Relaxed structures from a DFT study of C on Ge's site at the 30° Shockley partial in Ge (Fd-3m)

They can include metastable forms and reference structures, such as a clean host or a free molecule. Learned potentials proposed many of the starting structures, and made any amorphous part.

The defect in the perfect supercell (CGe575), relaxed in r2SCAN:
576
Lattice="20.8635 -19.6703 0 20.8635 19.6703 0 0 0 16.0607" pbc="T T T"
Ge 20.864 -17.212 -0.001
Ge 23.183 -16.389 -0.001
Ge 16.228 -13.941 -0.002
Ge 23.188 -13.93 -0.002
Ge 18.545 -13.117 -0.001
Ge 11.591 -10.658 0
Ge 18.548 -10.657 -0.001
Ge 13.91 -9.837 0
Ge 20.867 -9.835 0
Ge 13.91 -7.378 0
Ge 20.872 -7.375 -0.001
Ge 9.271 -6.558 0
Ge 16.229 -6.556 0
Ge 23.193 -6.556 -0.002
Ge 9.272 -4.099 0
Ge 16.228 -4.097 0
Ge 23.186 -4.097 -0.001
Ge 30.142 -4.101 0.005
Ge 4.635 -3.278 0
Ge 11.59 -3.278 0
Ge 18.546 -3.275 0
Ge 25.504 -3.278 -0.002
Ge 4.637 -0.819 0
Ge 11.59 -0.819 0
Ge 18.544 -0.815 0
Ge 25.501 -0.82 -0.001
Ge 39.406 -0.823 -0.001
Ge 6.954 0.003 -0.001
Ge 13.908 0.002 0
Ge 20.863 0.002 0
Ge 6.956 2.462 0
Ge 13.908 2.461 0
Ge 20.862 2.461 0
Ge 27.819 2.455 -0.001
Ge 9.273 3.284 -0.001
Ge 16.224 3.286 0.001
Ge 23.181 3.279 0
Ge 9.275 5.744 -0.001
Ge 16.223 5.746 0
Ge 23.18 5.738 0
Ge 30.138 5.728 0
Ge 11.591 6.56 -0.001
Ge 18.542 6.562 -0.001
Ge 25.499 6.556 0
Ge 32.455 6.552 -0.001
Ge 25.497 9.015 0
Ge 20.858 9.837 -0.001
Ge 27.817 9.832 0
Ge 20.854 12.295 0
Ge 27.815 12.291 0.001
Ge 23.174 13.114 0.001
Ge 23.18 15.572 0
Ge 18.545 16.392 -0.001
Ge 33.605 -6.55 1.917
Ge 19.705 -16.392 2.007
Ge 19.708 -13.933 2.007
Ge 26.662 -13.931 2.007
Ge 15.069 -13.119 2.006
Ge 22.027 -13.111 2.006
Ge 15.07 -10.659 2.007
Ge 22.031 -10.652 2.006
Ge 28.984 -10.651 2.006
Ge 10.431 -9.838 2.008
Ge 17.388 -9.836 2.007
Ge 24.352 -9.832 2.004
Ge 10.43 -7.379 2.009
Ge 17.391 -7.377 2.007
Ge 24.374 -7.374 1.995
Ge 31.298 -7.368 2.008
Ge 12.75 -6.558 2.009
Ge 19.71 -6.554 2.007
Ge 26.705 -6.556 1.985
Ge 5.794 -4.099 2.008
Ge 12.75 -4.098 2.008
Ge 19.706 -4.095 2.008
Ge 26.666 -4.1 2.004
Ge 33.608 -4.102 2.008
Ge 8.112 -3.278 2.008
Ge 15.068 -3.277 2.008
Ge 22.025 -3.277 2.007
Ge 28.98 -3.28 2.008
Ge 35.927 -3.284 2.002
Ge 1.156 -0.821 2.006
Ge 8.113 -0.819 2.007
Ge 15.067 -0.818 2.008
Ge 22.023 -0.818 2.008
Ge 28.982 -0.825 2.004
Ge 35.932 -0.827 2.006
Ge 3.475 0 2.007
Ge 10.431 0.004 2.007
Ge 17.384 0.006 2.009
Ge 24.341 0 2.007
Ge 31.311 -0.043 1.984
Ge 38.248 -0.003 2.007
Ge 31.305 2.427 1.994
Ge 3.477 2.459 2.007
Ge 10.432 2.463 2.007
Ge 17.383 2.466 2.008
Ge 24.34 2.459 2.008
Ge 38.251 2.456 2.007
Ge 5.795 3.28 2.007
Ge 12.749 3.285 2.007
Ge 19.702 3.283 2.008
Ge 26.66 3.276 2.007
Ge 33.615 3.267 2.004
Ge 12.748 5.745 2.006
Ge 19.7 5.742 2.007
Ge 26.658 5.735 2.008
Ge 33.615 5.728 2.005
Ge 8.116 6.561 2.007
Ge 15.051 6.602 1.986
Ge 22.019 6.559 2.008
Ge 28.978 6.551 2.007
Ge 22.017 9.017 2.007
Ge 28.977 9.011 2.008
Ge 15.04 9.08 1.969
Ge 10.436 9.843 2.002
Ge 17.371 9.845 1.998
Ge 24.336 9.835 2.007
Ge 17.317 12.299 1.97
Ge 24.333 12.293 2.008
Ge 19.656 13.115 1.985
Ge 26.654 13.111 2.009
Ge 19.698 15.571 2.005
Ge 22.017 16.39 2.006
Ge 20.864 -17.212 4.015
Ge 23.182 -16.391 4.015
Ge 16.23 -13.935 4.014
Ge 23.184 -13.932 4.015
Ge 18.548 -13.113 4.014
Ge 25.502 -13.112 4.015
Ge 11.592 -10.66 4.015
Ge 18.551 -10.654 4.014
Ge 25.505 -10.653 4.014
Ge 13.911 -9.838 4.015
Ge 20.87 -9.834 4.014
Ge 27.823 -9.834 4.014
Ge 13.912 -7.378 4.016
Ge 20.879 -7.375 4.01
Ge 27.826 -7.375 4.014
Ge 9.268 -6.559 4.017
Ge 16.232 -6.557 4.016
Ge 23.203 -6.556 4.007
Ge 30.141 -6.555 4.017
Ge 9.271 -4.099 4.016
Ge 16.229 -4.097 4.016
Ge 23.187 -4.098 4.013
Ge 30.137 -4.098 4.016
Ge 37.086 -4.097 4.012
Ge 4.632 -3.28 4.015
Ge 11.59 -3.277 4.015
Ge 18.546 -3.273 4.017
Ge 25.504 -3.28 4.013
Ge 32.455 -3.282 4.017
Ge 4.634 -0.821 4.015
Ge 11.59 -0.817 4.015
Ge 18.544 -0.812 4.018
Ge 25.504 -0.821 4.013
Ge 32.457 -0.827 4.014
Ge 39.408 -0.82 4.015
Ge -0.001 0 4.015
Ge 6.952 0 4.015
Ge 13.908 0.005 4.015
Ge 20.863 0.003 4.016
Ge 27.822 -0.003 4.013
Ge 34.774 -0.004 4.014
Ge 6.954 2.459 4.015
Ge 13.906 2.465 4.015
Ge 20.861 2.463 4.016
Ge 27.82 2.455 4.013
Ge 34.775 2.454 4.014
Ge 9.272 3.281 4.015
Ge 16.218 3.301 4.008
Ge 23.18 3.28 4.016
Ge 30.144 3.259 4.006
Ge 37.092 3.277 4.014
Ge 9.272 5.739 4.015
Ge 23.178 5.739 4.016
Ge 30.141 5.722 4.01
Ge 16.212 5.768 4.001
Ge 11.589 6.562 4.014
Ge 18.537 6.567 4.011
Ge 25.498 6.556 4.016
Ge 32.457 6.55 4.014
Ge 11.588 9.02 4.012
Ge 18.532 9.025 4.009
Ge 25.495 9.015 4.016
Ge 13.903 9.848 4.008
Ge 20.851 9.839 4.011
Ge 27.816 9.83 4.017
Ge 13.9 12.301 3.97
Ge 20.829 12.297 4.001
Ge 27.811 12.29 4.018
Ge 16.214 13.116 4.008
Ge 23.157 13.113 4.008
Ge 23.175 15.572 4.014
Ge 18.54 16.392 4.014
Ge 19.705 -16.392 6.023
Ge 19.707 -13.933 6.023
Ge 26.66 -13.933 6.023
Ge 15.071 -13.115 6.023
Ge 22.025 -13.112 6.023
Ge 15.072 -10.656 6.023
Ge 22.028 -10.654 6.023
Ge 28.979 -10.654 6.023
Ge 17.391 -9.835 6.023
Ge 24.346 -9.834 6.023
Ge 10.431 -7.38 6.023
Ge 17.398 -7.376 6.023
Ge 24.349 -7.376 6.023
Ge 31.298 -7.376 6.022
Ge 12.751 -6.558 6.023
Ge 19.72 -6.555 6.023
Ge 26.665 -6.556 6.023
Ge 33.613 -6.556 6.022
Ge 5.791 -4.1 6.023
Ge 12.751 -4.098 6.023
Ge 19.708 -4.096 6.022
Ge 26.661 -4.098 6.023
Ge 33.614 -4.1 6.022
Ge 8.11 -3.28 6.023
Ge 15.069 -3.275 6.023
Ge 22.027 -3.278 6.022
Ge 28.978 -3.278 6.023
Ge 35.931 -3.279 6.022
Ge 1.157 -0.82 6.023
Ge 8.111 -0.82 6.023
Ge 15.067 -0.815 6.023
Ge 22.025 -0.819 6.022
Ge 28.979 -0.821 6.022
Ge 35.932 -0.821 6.022
Ge 3.475 0 6.023
Ge 10.43 0.002 6.023
Ge 17.381 0.017 6.023
Ge 24.345 -0.002 6.022
Ge 31.298 -0.005 6.022
Ge 38.25 0 6.022
Ge 3.477 2.458 6.023
Ge 10.43 2.461 6.023
Ge 17.376 2.482 6.023
Ge 24.342 2.458 6.022
Ge 31.299 2.451 6.022
Ge 38.251 2.458 6.022
Ge 5.795 3.279 6.023
Ge 12.747 3.284 6.023
Ge 19.699 3.287 6.022
Ge 26.662 3.275 6.022
Ge 33.616 3.274 6.022
Ge 12.746 5.743 6.023
Ge 19.694 5.747 6.022
Ge 26.66 5.734 6.022
Ge 33.616 5.733 6.022
Ge 28.982 6.542 6.022
Ge 8.114 6.558 6.023
Ge 15.061 6.572 6.023
Ge 22.015 6.562 6.022
Ge 15.06 9.03 6.023
Ge 22.01 9.021 6.022
Ge 28.979 9.005 6.022
Ge 10.432 9.837 6.023
Ge 17.379 9.84 6.022
Ge 24.331 9.836 6.022
Ge 31.296 9.831 6.022
Ge 17.37 12.296 6.022
Ge 24.315 12.294 6.022
Ge 19.688 13.115 6.023
Ge 26.642 13.111 6.022
Ge 19.698 15.573 6.022
Ge 22.017 16.391 6.023
Ge 20.864 -17.212 8.031
Ge 23.182 -16.391 8.031
Ge 16.23 -13.935 8.031
Ge 23.184 -13.932 8.031
Ge 18.548 -13.113 8.031
Ge 25.502 -13.112 8.031
Ge 11.592 -10.66 8.031
Ge 18.551 -10.654 8.031
Ge 25.505 -10.653 8.031
Ge 13.911 -9.838 8.03
Ge 20.87 -9.834 8.032
Ge 27.823 -9.834 8.032
Ge 13.912 -7.378 8.03
Ge 20.879 -7.375 8.035
Ge 27.827 -7.375 8.032
Ge 9.268 -6.559 8.028
Ge 16.232 -6.557 8.029
Ge 23.202 -6.556 8.039
Ge 30.141 -6.555 8.028
Ge 9.271 -4.099 8.03
Ge 16.229 -4.097 8.03
Ge 23.186 -4.098 8.032
Ge 30.137 -4.098 8.029
Ge 37.086 -4.097 8.033
Ge 4.632 -3.28 8.031
Ge 11.59 -3.277 8.03
Ge 18.546 -3.274 8.028
Ge 25.504 -3.28 8.032
Ge 32.455 -3.283 8.028
Ge 4.634 -0.821 8.031
Ge 11.59 -0.817 8.03
Ge 18.544 -0.812 8.028
Ge 25.504 -0.821 8.032
Ge 32.458 -0.827 8.031
Ge 39.408 -0.82 8.03
Ge -0.001 0 8.031
Ge 6.952 0 8.031
Ge 13.908 0.005 8.03
Ge 20.863 0.003 8.029
Ge 27.822 -0.003 8.032
Ge 34.774 -0.005 8.031
Ge 6.954 2.459 8.031
Ge 13.906 2.465 8.031
Ge 20.861 2.463 8.029
Ge 27.82 2.455 8.031
Ge 34.775 2.454 8.031
Ge 9.272 3.281 8.031
Ge 16.218 3.301 8.037
Ge 23.18 3.28 8.029
Ge 30.144 3.259 8.038
Ge 37.092 3.277 8.031
Ge 9.272 5.739 8.031
Ge 23.178 5.739 8.028
Ge 30.141 5.722 8.035
Ge 16.212 5.768 8.044
Ge 11.588 6.562 8.032
Ge 18.537 6.567 8.034
Ge 25.498 6.556 8.029
Ge 32.456 6.551 8.031
Ge 11.588 9.021 8.034
Ge 18.532 9.025 8.035
Ge 25.495 9.015 8.029
Ge 13.902 9.848 8.037
Ge 20.851 9.839 8.034
Ge 27.816 9.83 8.028
Ge 20.829 12.297 8.044
Ge 27.811 12.29 8.027
Ge 16.213 13.116 8.037
Ge 23.157 13.113 8.037
Ge 23.175 15.572 8.031
Ge 18.54 16.392 8.031
Ge 13.899 12.301 8.075
Ge 19.705 -16.392 10.039
Ge 19.708 -13.933 10.039
Ge 26.662 -13.931 10.039
Ge 15.069 -13.119 10.039
Ge 22.027 -13.111 10.039
Ge 15.07 -10.659 10.038
Ge 22.031 -10.652 10.04
Ge 28.984 -10.651 10.039
Ge 10.431 -9.838 10.037
Ge 17.388 -9.836 10.038
Ge 24.351 -9.832 10.041
Ge 10.43 -7.379 10.036
Ge 17.391 -7.377 10.038
Ge 31.299 -7.368 10.037
Ge 12.75 -6.558 10.037
Ge 19.71 -6.554 10.038
Ge 5.794 -4.099 10.037
Ge 12.75 -4.098 10.037
Ge 19.706 -4.095 10.037
Ge 26.666 -4.099 10.04
Ge 33.608 -4.103 10.037
Ge 8.112 -3.278 10.038
Ge 15.068 -3.277 10.037
Ge 22.025 -3.277 10.038
Ge 28.98 -3.28 10.037
Ge 35.927 -3.284 10.043
Ge 1.156 -0.821 10.039
Ge 8.113 -0.819 10.038
Ge 15.067 -0.818 10.037
Ge 22.023 -0.818 10.037
Ge 28.981 -0.825 10.04
Ge 35.931 -0.827 10.039
Ge 3.475 0 10.039
Ge 10.431 0.004 10.038
Ge 17.384 0.006 10.036
Ge 24.341 0.001 10.038
Ge 38.248 -0.003 10.038
Ge 31.305 2.427 10.05
Ge 3.477 2.459 10.039
Ge 10.432 2.463 10.039
Ge 17.383 2.466 10.037
Ge 24.34 2.459 10.037
Ge 38.25 2.456 10.038
Ge 5.795 3.28 10.038
Ge 12.749 3.285 10.039
Ge 19.702 3.283 10.037
Ge 26.66 3.276 10.038
Ge 33.615 3.267 10.04
Ge 12.748 5.745 10.04
Ge 19.7 5.742 10.038
Ge 26.658 5.735 10.037
Ge 33.615 5.728 10.039
Ge 8.116 6.561 10.039
Ge 22.02 6.559 10.037
Ge 28.978 6.551 10.038
Ge 22.017 9.017 10.038
Ge 28.977 9.011 10.037
Ge 10.436 9.843 10.044
Ge 17.372 9.845 10.047
Ge 24.336 9.835 10.037
Ge 24.333 12.293 10.037
Ge 26.654 13.111 10.036
Ge 19.697 15.571 10.04
Ge 22.017 16.39 10.039
Ge 24.374 -7.373 10.051
Ge 26.705 -6.556 10.061
Ge 33.606 -6.551 10.129
Ge 31.311 -0.043 10.06
Ge 15.051 6.602 10.06
Ge 15.04 9.08 10.076
Ge 17.317 12.299 10.075
Ge 19.656 13.115 10.06
Ge 20.864 -17.212 12.046
Ge 23.183 -16.389 12.047
Ge 16.228 -13.941 12.047
Ge 23.188 -13.93 12.047
Ge 18.545 -13.117 12.046
Ge 25.507 -13.107 12.047
Ge 11.591 -10.658 12.045
Ge 18.548 -10.657 12.046
Ge 25.513 -10.648 12.049
Ge 13.91 -9.837 12.045
Ge 20.867 -9.835 12.046
Ge 27.835 -9.826 12.05
Ge 13.91 -7.378 12.045
Ge 20.872 -7.375 12.046
Ge 9.271 -6.558 12.045
Ge 16.229 -6.556 12.045
Ge 23.193 -6.556 12.047
Ge 9.272 -4.099 12.045
Ge 16.228 -4.097 12.045
Ge 23.186 -4.097 12.046
Ge 30.142 -4.102 12.041
Ge 4.635 -3.278 12.045
Ge 11.59 -3.278 12.045
Ge 18.546 -3.275 12.045
Ge 25.504 -3.278 12.046
Ge 4.637 -0.819 12.046
Ge 11.59 -0.819 12.045
Ge 18.544 -0.815 12.045
Ge 25.501 -0.82 12.045
Ge 39.406 -0.823 12.047
Ge -0.002 0 12.047
Ge 6.954 0.003 12.046
Ge 13.908 0.002 12.045
Ge 20.863 0.002 12.045
Ge 27.82 -0.004 12.046
Ge 34.77 -0.018 12.049
Ge 34.772 2.444 12.048
Ge 6.956 2.462 12.046
Ge 13.908 2.461 12.045
Ge 20.862 2.461 12.045
Ge 27.819 2.455 12.046
Ge 9.273 3.284 12.047
Ge 16.224 3.286 12.044
Ge 23.181 3.279 12.045
Ge 30.14 3.267 12.046
Ge 37.088 3.268 12.047
Ge 9.275 5.744 12.047
Ge 16.223 5.746 12.045
Ge 23.18 5.738 12.045
Ge 30.138 5.728 12.045
Ge 11.591 6.56 12.047
Ge 18.542 6.562 12.046
Ge 25.499 6.556 12.045
Ge 32.455 6.552 12.045
Ge 18.538 9.021 12.048
Ge 25.497 9.015 12.045
Ge 20.858 9.837 12.046
Ge 27.817 9.832 12.045
Ge 20.854 12.295 12.045
Ge 27.815 12.291 12.045
Ge 23.174 13.114 12.044
Ge 23.18 15.572 12.045
Ge 18.545 16.392 12.046
Ge 27.889 -7.372 12.078
Ge 30.236 -6.549 12.089
Ge 37.092 -4.1 12.051
Ge 32.482 -3.373 12.089
Ge 32.475 -0.888 12.078
Ge 11.594 9.017 12.052
Ge 13.873 9.918 12.106
Ge 16.139 13.122 12.105
Ge 13.744 12.413 12.329
Ge 19.694 -16.407 14.053
Ge 19.7 -13.944 14.053
Ge 26.682 -13.908 14.053
Ge 15.068 -13.117 14.053
Ge 22.021 -13.118 14.053
Ge 15.069 -10.657 14.053
Ge 22.025 -10.657 14.053
Ge 29.028 -10.595 14.053
Ge 10.431 -9.838 14.053
Ge 17.388 -9.836 14.053
Ge 24.345 -9.835 14.053
Ge 31.367 -9.753 14.054
Ge 10.431 -7.379 14.053
Ge 17.39 -7.376 14.053
Ge 24.356 -7.377 14.053
Ge 31.628 -7.258 14.053
Ge 12.75 -6.557 14.053
Ge 19.71 -6.555 14.053
Ge 26.679 -6.556 14.053
C 33.613 -6.555 14.053
Ge 33.614 -4.451 14.052
Ge 5.794 -4.099 14.053
Ge 12.75 -4.098 14.053
Ge 19.706 -4.096 14.053
Ge 26.666 -4.098 14.053
Ge 35.88 -3.372 14.053
Ge 8.112 -3.279 14.053
Ge 15.068 -3.277 14.053
Ge 22.024 -3.277 14.053
Ge 28.986 -3.285 14.053
Ge 35.893 -0.887 14.053
Ge 1.162 -0.816 14.053
Ge 8.113 -0.82 14.053
Ge 15.067 -0.818 14.053
Ge 22.023 -0.818 14.053
Ge 28.979 -0.827 14.053
Ge 3.481 0.007 14.053
Ge 10.431 0.001 14.053
Ge 17.384 0.006 14.053
Ge 24.341 0 14.053
Ge 31.301 -0.019 14.053
Ge 38.221 -0.041 14.053
Ge 31.3 2.443 14.052
Ge 38.235 2.429 14.053
Ge 3.486 2.469 14.053
Ge 10.432 2.46 14.053
Ge 17.383 2.466 14.053
Ge 24.34 2.459 14.053
Ge 5.807 3.296 14.053
Ge 12.749 3.28 14.053
Ge 19.702 3.282 14.053
Ge 26.659 3.276 14.053
Ge 33.614 3.271 14.053
Ge 12.749 5.738 14.053
Ge 19.702 5.74 14.053
Ge 26.659 5.735 14.053
Ge 33.614 5.731 14.053
Ge 8.143 6.599 14.053
Ge 15.065 6.561 14.053
Ge 22.02 6.558 14.053
Ge 28.978 6.551 14.053
Ge 15.06 9.018 14.053
Ge 22.019 9.017 14.053
Ge 28.977 9.011 14.053
Ge 17.376 9.843 14.053
Ge 24.338 9.835 14.053
Ge 17.383 12.303 14.053
Ge 24.334 12.293 14.053
Ge 19.702 13.117 14.053
Ge 26.654 13.112 14.053
Ge 19.706 15.575 14.053
Ge 22.023 16.395 14.053
Ge 13.743 12.413 15.778
Ge 27.89 -7.372 16.027
Ge 30.236 -6.549 16.016
Ge 32.482 -3.374 16.016
Ge 32.475 -0.888 16.027
Ge 13.872 9.918 16
Ge 16.139 13.122 16
Ge 25.507 -13.107 16.059
Ge 25.513 -10.648 16.057
Ge 27.835 -9.826 16.056
Ge 37.093 -4.1 16.055
Ge -0.002 0 16.059
Ge 27.82 -0.004 16.059
Ge 34.77 -0.018 16.056
Ge 34.772 2.444 16.057
Ge 30.14 3.267 16.059
Ge 37.088 3.269 16.059
Ge 11.595 9.017 16.055
Ge 18.538 9.021 16.057
